Relaxed crystal structures

SrFe2SiO5 (P4/nmm), relaxed in r2SCAN+U:
{"group": "P4/nmm", "origin": 2, "cell": {"a": 5.396, "c": 9.762}, "sites": [["Sr", "2c", 0.25, 0.25, 0.1502], ["Fe", "4f", 0.75, 0.25, 0.3518], ["Si", "2c", 0.25, 0.25, 0.751], ["O", "2c", 0.25, 0.25, 0.9153], ["O", "8j", 0.0259, 0.0259, 0.6983]]}

SrFe2SiO5 (P212121), relaxed in r2SCAN+U:
{"group": "P2_12_12_1", "cell": {"a": 9.822, "b": 10.45, "c": 4.596}, "sites": [["Sr", "4a", 0.5602, 0.0901, 0.2517], ["Fe", "4a", 0.3203, 0.0677, 0.7521], ["Fe", "4a", 0.2584, 0.2548, 0.2695], ["Si", "4a", 0.4468, 0.3363, 0.8302], ["O", "4a", 0.3138, 0.0692, 0.2521], ["O", "4a", 0.2987, 0.2705, 0.7276], ["O", "4a", 0.4295, 0.3413, 0.185], ["O", "4a", 0.5633, 0.2327, 0.7468], ["O", "4a", 0.4768, 0.4811, 0.7299]]}

SrFe2SiO5 (P63), relaxed in r2SCAN+U:
{"group": "P6_3", "cell": {"a": 13.463, "c": 4.605}, "sites": [["Sr", "6c", 0.3793, 0.8735, 0.9], ["Fe", "6c", 0.1369, -0.018, -0.0889], ["Fe", "6c", 0.2908, 0.988, 0.4189], ["Si", "6c", 0.4231, 0.1326, -0.0315], ["O", "6c", 0.1407, -0.0126, 0.4067], ["O", "6c", 0.3005, 0.0135, 0.8859], ["O", "6c", 0.4294, 0.1371, 0.3261], ["O", "6c", 0.4227, 0.2475, 0.8668], ["O", "6c", 0.5213, 0.1045, 0.8686]]}

SrFe2SiO5 (C2/c), relaxed in r2SCAN+U:
{"group": "C2/c", "cell": {"a": 8.571, "b": 11.707, "c": 5.923, "beta": 111.43}, "sites": [["Sr", "4e", 0, 0.1041, 0.25], ["Fe", "8f", 0.1164, 0.4084, 0.0755], ["Si", "4e", 0, 0.827, 0.25], ["O", "4e", 0, 0.5089, 0.25], ["O", "8f", 0.0715, 0.2453, 0.9983], ["O", "8f", 0.1396, 0.0843, 0.7131]]}

SrFe2SiO5 (P-1), relaxed in r2SCAN+U:
{"group": "P-1", "cell": {"a": 4.38, "b": 5.766, "c": 36.366, "alpha": 88.48, "beta": 90.08, "gamma": 90.1}, "sites": [["Sr", "2i", 0.7809, 0.6505, 0.0396], ["Sr", "2i", 0.2857, 0.7902, 0.1292], ["Sr", "2i", 0.7005, 0.2724, 0.1994], ["Sr", "2i", 0.2408, 0.1237, 0.2951], ["Si", "2i", 0.3224, 0.1612, 0.0581], ["Si", "2i", 0.8243, 0.2733, 0.108], ["Si", "2i", 0.1722, 0.7423, 0.2212], ["Si", "2i", 0.6725, 0.6458, 0.2726], ["O", "2i", 0.2708, 0.8858, 0.0538], ["O", "2i", 0.2341, 0.3501, 0.0268], ["O", "2i", 0.6904, 0.2012, 0.067], ["O", "2i", 0.1906, 0.232, 0.0994], ["O", "2i", 0.7349, 1.0901, 0.1403], ["O", "2i", 0.7701, 0.5477, 0.1133], ["O", "2i", 0.2617, 0.5747, 0.1881], ["O", "2i", 0.2192, 1.0194, 0.2154], ["O", "2i", 0.8092, 0.6801, 0.2301], ["O", "2i", 0.3086, 0.6529, 0.2616], ["O", "2i", 0.7437, 0.3882, 0.2888], ["O", "2i", 0.7504, 0.8673, 0.2966], ["Fe", "2i", 0.7512, 0.8965, 0.3525], ["Fe", "2i", 0.7608, 0.3991, 0.3472], ["O", "2i", 0.2524, 0.8999, 0.3531], ["O", "2i", 0.2436, 0.3897, 0.3461], ["Fe", "2i", 0.2526, 0.1468, 0.3915], ["Fe", "2i", 0.2429, 0.6351, 0.389], ["O", "2i", 0.7522, 0.1408, 0.3901], ["O", "2i", 0.7435, 0.6266, 0.3923], ["Fe", "2i", 0.7471, 0.8819, 0.4351], ["Fe", "2i", 0.7502, 0.3819, 0.4354], ["O", "2i", 0.2484, 0.8847, 0.4376], ["O", "2i", 0.2498, 0.3884, 0.4324], ["Fe", "2i", 0.2474, 0.1296, 0.4789], ["Fe", "2i", 0.2504, 0.6263, 0.4782], ["O", "2i", 0.7472, 0.1333, 0.4769], ["O", "2i", 0.7499, 0.6292, 0.4803]]}

SrFeSiO4 (P1), relaxed in r2SCAN+U:
{"group": "P1", "cell": {"a": 5.46, "b": 5.44, "c": 7.098, "alpha": 98.64, "beta": 88.89, "gamma": 118.8}, "sites": [["Sr", "1a", 0.358, 0.722, 0.192], ["Sr", "1a", 0.6335, 0.2798, 0.7729], ["Fe", "1a", 0.0049, -0.0041, -0.022], ["Fe", "1a", 0.8976, 0.0009, 0.479], ["Si", "1a", 0.7189, 0.3833, 0.2311], ["Si", "1a", 0.3255, 0.6197, 0.7234], ["O", "1a", 0.7358, 0.2685, 0.4242], ["O", "1a", 0.4702, 0.7549, 0.5368], ["O", "1a", 0.4041, 0.2444, 0.1365], ["O", "1a", 0.5791, 0.7096, 0.8818], ["O", "1a", 0.9003, 0.2945, 0.0754], ["O", "1a", 0.1268, 0.7474, 0.8153], ["O", "1a", 0.8737, 0.735, 0.2526], ["O", "1a", 0.1469, 0.269, 0.6915]]}

SrFe2SiO5 (P-1), relaxed in r2SCAN+U:
{"group": "P-1", "cell": {"a": 5.434, "b": 5.578, "c": 35.126, "alpha": 96.6, "beta": 86.82, "gamma": 121.53}, "sites": [["Sr", "2i", 0.673, 0.3384, 0.0448], ["Sr", "2i", 0.3268, 0.6579, 0.1486], ["Sr", "2i", 0.683, 0.2262, 0.2577], ["Sr", "2i", 0.3638, 0.6374, 0.3377], ["Fe", "1a", 0, 0, 0], ["Fe", "2i", 0.9671, 0.9632, 0.1036], ["Fe", "2i", 0.9782, 0.013, 0.1915], ["Fe", "2i", 0.0132, 0.906, 0.3057], ["Fe", "2i", 0.323, 0.9225, 0.4296], ["Fe", "2i", 0.6406, 0.5792, 0.4252], ["Fe", "2i", -0.0157, 0.2857, 0.431], ["Fe", "1b", 0, 0, 0.5], ["Fe", "2i", 0.3447, 0.6634, 0.4995], ["Si", "2i", 0.3649, 0.6852, 0.0513], ["Si", "2i", 0.6943, 0.3442, 0.149], ["Si", "2i", 0.3899, 0.5797, 0.248], ["Si", "2i", 0.6871, 0.308, 0.3516], ["O", "2i", 0.608, 0.8741, 0.0208], ["O", "2i", 0.5293, 0.6417, 0.0846], ["O", "2i", 0.187, 0.8374, 0.0676], ["O", "2i", 0.1434, 0.3841, 0.0273], ["O", "2i", 0.8296, 0.2957, 0.1854], ["O", "2i", 0.3446, 0.189, 0.1479], ["O", "2i", 0.8279, 0.2415, 0.1116], ["O", "2i", 0.8432, 0.691, 0.1488], ["O", "2i", 0.5363, 0.7683, 0.2125], ["O", "2i", 0.6505, 0.6505, 0.2768], ["O", "2i", 0.188, 0.6754, 0.2727], ["O", "2i", 0.2073, 0.2355, 0.2375], ["O", "2i", 0.6138, 0.1996, 0.3953], ["O", "2i", 0.3911, 0.1879, 0.3281], ["O", "2i", 0.8626, 0.1828, 0.3271], ["O", "2i", 0.8644, 0.6521, 0.3575], ["O", "2i", 0.314, 0.5616, 0.4044], ["O", "2i", 0.677, 0.0287, 0.4667], ["O", "2i", 0.969, 0.6622, 0.4576], ["O", "2i", 0.3125, 0.3126, 0.4693]]}

SrFeSiO4 (Pnma), relaxed in r2SCAN+U:
{"group": "Pbnm", "cell": {"a": 4.856, "b": 11.584, "c": 6.742}, "sites": [["Fe", "4a", 0, 0, 0], ["Sr", "4c", 0.9607, 0.2742, 0.25], ["Si", "4c", 0.4139, 0.0735, 0.25], ["O", "4c", 0.7495, 0.0637, 0.25], ["O", "4c", 0.2462, 0.448, 0.25], ["O", "8d", 0.2911, 0.1411, 0.0563]]}

SrFe2SiO5 (P21/m), relaxed in r2SCAN+U:
{"group": "P2_1/m", "cell": {"a": 4.944, "b": 6.651, "c": 28.303, "beta": 88.29}, "sites": [["Sr", "2e", 0.4514, 0.75, 0.0929], ["Sr", "2e", 0.9465, 0.25, 0.112], ["Sr", "2e", 0.9784, 0.75, 0.3], ["Sr", "2e", 0.4898, 0.25, 0.3137], ["Fe", "2a", 0, 0, 0], ["Fe", "4f", 0.4652, -0.0014, 0.2043], ["Fe", "4f", 0.9348, 0.0116, 0.4075], ["Fe", "2e", 0.3717, 0.25, 0.4192], ["Fe", "2d", 0.5, 0, 0.5], ["Fe", "2e", -0.0166, 0.25, 0.5056], ["Si", "2e", 0.4078, 0.25, 0.0299], ["Si", "2e", 0.8847, 0.75, 0.1753], ["Si", "2e", 0.05, 0.25, 0.234], ["Si", "2e", 0.5079, 0.75, 0.3867], ["O", "2e", 0.7389, 0.25, 0.0267], ["O", "2e", 0.742, 0.75, 0.0214], ["O", "4f", 0.2783, 0.0539, 0.0573], ["O", "2e", 0.2146, 0.75, 0.1777], ["O", "2e", 0.2174, 0.25, 0.1827], ["O", "4f", 0.7634, 0.5543, 0.1479], ["O", "2e", 0.7204, 0.25, 0.2306], ["O", "2e", 0.7192, 0.75, 0.2269], ["O", "4f", 0.1689, 0.0519, 0.261], ["O", "2e", 0.1816, 0.75, 0.3823], ["O", "4f", 0.6388, 0.5519, 0.3591], ["O", "2e", 0.6455, 0.75, 0.4399], ["O", "2e", 0.112, 0.25, 0.3713], ["O", "2e", 0.6957, 0.25, 0.4523], ["O", "4f", 0.1749, 0.021, 0.464]]}

SrFe2SiO5 (Cc), relaxed in r2SCAN+U:
{"group": "Cc", "cell": {"a": 6.751, "b": 57.577, "c": 4.975, "beta": 92.02}, "sites": [["Sr", "4a", 0, 0.0591, 0], ["Sr", "4a", 0.0006, 0.1562, 0.5242], ["Sr", "4a", 0.0089, 0.2549, 0.9311], ["Sr", "4a", 0.4993, 0.1443, 0.9952], ["Fe", "4a", 0.0084, 0.4831, 0.612], ["Fe", "4a", 0.0131, 0.0081, 0.1019], ["Fe", "4a", 0.223, 0.4639, 0.0584], ["Fe", "4a", 0.249, 0.3997, 0.9776], ["Fe", "4a", 0.253, 0.3, 0.4759], ["Fe", "4a", 0.256, 0.2001, 0.9724], ["Fe", "4a", 0.2701, 0.0356, 0.5778], ["Fe", "4a", 0.2738, 0.0996, 0.4351], ["Si", "4a", 0.0013, 0.4179, 0.3662], ["Si", "4a", 0.0028, 0.3149, 0.0626], ["Si", "4a", 0.009, 0.2154, 0.3804], ["Si", "4a", 0.4898, 0.3821, 0.5767], ["O", "4a", 0.0064, 0.4817, 0.2015], ["O", "4a", 0.011, 0.0932, 0.252], ["O", "4a", 0.0158, 0.413, 0.6875], ["O", "4a", 0.0176, 0.2897, 0.2243], ["O", "4a", 0.0204, 0.2134, 0.7073], ["O", "4a", 0.191, 0.1313, 0.1806], ["O", "4a", 0.1948, 0.329, 0.1901], ["O", "4a", 0.1973, 0.4305, 0.2413], ["O", "4a", 0.2031, 0.2278, 0.2544], ["O", "4a", 0.2382, 0.0277, 0.1942], ["O", "4a", 0.2764, 0.4716, 0.6893], ["O", "4a", 0.2997, 0.37, 0.7122], ["O", "4a", 0.3012, 0.0686, 0.7493], ["O", "4a", 0.3093, 0.1726, 0.6887], ["O", "4a", 0.3153, 0.2705, 0.7594], ["O", "4a", 0.4647, 0.3854, 0.2551], ["O", "4a", 0.4892, 0.1076, 0.7048], ["O", "4a", 0.4928, 0.1865, 0.2354], ["O", "4a", 0.493, 0.3098, 0.7183], ["O", "4a", 0.499, 0.4755, 0.2043]]}

SrFe2SiO5 (P21/c), relaxed in r2SCAN+U:
{"group": "P2_1/c", "cell": {"a": 14.906, "b": 4.986, "c": 15.643, "beta": 121.81}, "sites": [["Sr", "4e", 0.192, 0.219, 0.4847], ["Sr", "4e", 0.3069, 0.2427, 0.2908], ["Fe", "4e", 0.0332, 0.1931, 0.6108], ["Fe", "4e", 0.0753, 0.66, 0.7604], ["Fe", "4e", 0.4305, 0.7402, 0.1965], ["Fe", "4e", 0.4643, 0.2193, 0.0746], ["Si", "4e", 0.1711, 0.699, 0.6104], ["Si", "4e", 0.3344, 0.7072, 0.9518], ["O", "4e", 0.0168, 0.0594, 0.3278], ["O", "4e", 0.1059, 0.6513, 0.489], ["O", "4e", 0.1191, 0.5294, 0.6632], ["O", "4e", 0.1698, 0.0194, 0.6314], ["O", "4e", 0.2206, 0.577, 0.8714], ["O", "4e", 0.2895, 0.5772, 0.6571], ["O", "4e", 0.3313, 0.0312, 0.9629], ["O", "4e", 0.3726, 0.5502, 0.0583], ["O", "4e", 0.4097, 0.6245, 0.9097], ["O", "4e", 0.4661, 0.0233, 0.8049]]}
